Relaxed point defects in VFO2 (Cc)

Each is one defect in a periodic cell, named by the atoms that it adds and removes. Nearby atoms may have rearranged, and its site needn't be the most stable one. Unless it was free, the lattice is the bulk crystal's, which may come from another functional.

One interstitial F atom (F17O32V16, charge +2, atomic moments summing to 0.9 μB), loosely relaxed in r2SCAN:
65
Lattice="0 -9.9825 0 -3.3808 -4.9913 -8.3252 5.9688 0 -8.4194" pbc="T T T"
O 3.11 -13.376 -14.845
O 3.075 -8.315 -14.797
V 0.522 -6.106 -13.402
F 3.821 -10.23 -13.124
F 4.007 -5.243 -13.062
O 1.629 -11.719 -12.769
O 1.897 -6.606 -12.661
O 4.177 -2.716 -12.404
O -0.517 -10.225 -12.333
O 4.231 -7.784 -12.346
O -0.353 -5.209 -12.2
V 3.531 -11.291 -11.538
V -1.11 -8.823 -11.523
V 3.521 -6.498 -11.53
V -1.152 -13.767 -11.408
F 2.334 -9.826 -11.047
F 2.416 -4.809 -10.934
O 4.824 -10.81 -10.712
O 0.136 -13.254 -10.593
O 0.141 -8.352 -10.611
O 4.857 -5.876 -10.636
O 2.678 -12.294 -10.292
O 2.715 -7.378 -10.267
O -2.014 -14.787 -10.241
V 2.071 -3.697 -9.465
V 1.942 -8.753 -9.421
V -2.633 -6.205 -9.378
F 0.67 -10.234 -9.068
F 5.417 -7.735 -8.924
F 0.888 -5.219 -8.881
F 5.534 -2.704 -8.907
O -1.506 -11.814 -8.672
O 3.197 -9.341 -8.582
O -1.341 -6.682 -8.539
O 3.312 -4.111 -8.515
O 5.803 -5.176 -8.26
O 1.153 -7.741 -8.207
O 1.041 -2.705 -8.248
O 5.825 -0.231 -8.245
V -0.121 -11.561 -7.752
V 5.217 -8.84 -7.394
V 0.536 -6.325 -7.332
V 5.131 -3.753 -7.283
O 1.425 -10.365 -6.967
F -0.849 -9.801 -6.91
F 4.01 -7.327 -6.834
F -0.604 -4.833 -6.781
F 4.066 -2.251 -6.744
O 1.826 -5.876 -6.474
O -0.502 -12.277 -6.231
O 4.309 -9.794 -6.098
O -0.333 -7.357 -6.116
O 4.342 -4.825 -6.127
F 1.787 -11.076 -5.828
V -0.938 -8.749 -5.303
V 3.715 -6.244 -5.268
V -0.973 -3.708 -5.18
F 2.57 -7.754 -4.725
F 2.788 -2.734 -4.661
O 0.355 -9.29 -4.506
O 0.428 -4.042 -4.444
F 1.018 -7.341 -2.713
F 1.086 -2.308 -2.627
O 1.284 -4.792 -1.941
V 0.398 -6.017 -1.203

F in place of one V atom (F17O32V15, charge +3, atomic moments summing to 0.8 μB), loosely relaxed in r2SCAN:
64
Lattice="0 -9.9825 0 -3.3808 -4.9913 -8.3252 5.9688 0 -8.4194" pbc="T T T"
O 2.415 -10.352 -16.397
F 2.964 -13.49 -14.784
O 3.098 -8.411 -14.806
O 2.577 -12.225 -13.803
O 1.601 -12.421 -13.154
F 3.824 -5.219 -13.109
F 3.816 -10.215 -13.048
O 1.544 -6.826 -12.958
O 4.253 -2.623 -12.572
O 4.227 -7.667 -12.432
V 3.527 -6.297 -11.461
V 3.641 -11.255 -11.427
V -1.221 -8.914 -11.314
F 2.287 -4.853 -11.145
F 2.461 -9.835 -11.046
O 0.077 -13.256 -10.877
O 2.624 -12.347 -10.632
O 0.171 -8.419 -10.643
O 4.789 -5.736 -10.648
O 4.945 -10.973 -10.511
O 2.711 -7.344 -10.343
O -2.016 -9.844 -10.111
V 1.965 -3.736 -9.504
V 2.031 -8.731 -9.412
V -2.719 -11.318 -9.252
F 5.604 -7.733 -9.211
F 0.874 -5.184 -9.063
F 0.804 -10.159 -8.909
O 3.355 -4.076 -8.757
O -1.151 -6.709 -8.68
O 3.269 -9.3 -8.609
O -1.363 -11.791 -8.512
O 1.179 -2.659 -8.436
O 1.273 -7.637 -8.158
O -3.224 -5.204 -8.18
V 0.18 -6.471 -7.577
V 5.262 -3.864 -7.46
V 0.474 -11.344 -7.361
F 4.162 -2.045 -7.145
F -0.866 -4.844 -6.857
F -0.672 -9.909 -6.783
F 3.679 -6.994 -6.75
O 1.842 -10.924 -6.583
O 1.507 -5.429 -6.581
O -0.222 -12.467 -6.232
O -0.392 -7.339 -6.224
O 4.057 -4.507 -6.248
V 2.913 -5.74 -5.771
V 3.614 -1.582 -5.499
O 3.743 -9.613 -5.44
V -0.942 -3.824 -5.275
V -1.032 -8.687 -5.201
F 2.275 -7.569 -4.843
F 2.458 -2.742 -4.791
O 0.324 -9.194 -4.459
O 2.969 -10.023 -4.445
O 0.291 -4.279 -4.353
O 2.773 -5.231 -4.094
V 2.03 -8.559 -3.234
F 1.017 -7.136 -2.73
F 1.135 -2.384 -2.731
O 1.411 -9.763 -2.14
V 0.716 -1.069 -1.054
F -0.211 -2.809 -0.528
